Relaxed point defects in TmNi2Ge2 (I4/mmm)

Each is one defect in a periodic cell, named by the atoms that it adds and removes. Nearby atoms may have rearranged, and its site needn't be the most stable one. Unless it was free, the lattice is the bulk crystal's, which may come from another functional.

One interstitial H atom (Ge4HNi4Tm2), relaxed in r2SCAN with the lattice free:
11
Lattice="2.0251 -2.0437 -4.7901 -2.0251 2.0435 -4.7901 4.0329 4.0698 -0.0001" pbc="T T T"
Ge 1.999 2.205 -8.258
Ni 2.017 0.06 -7.238
Ni -0.009 2.103 -7.094
Ni 4.033 2.095 -7.145
Ni 2.008 4.138 -7.023
Ge 0.031 0.048 -5.977
Tm 1.998 -1.969 -4.764
Tm 2.035 2.089 -4.764
H -0.009 2.103 -3.979
Ge 4.041 4.027 -3.468
Ge 1.977 2.115 -1.186
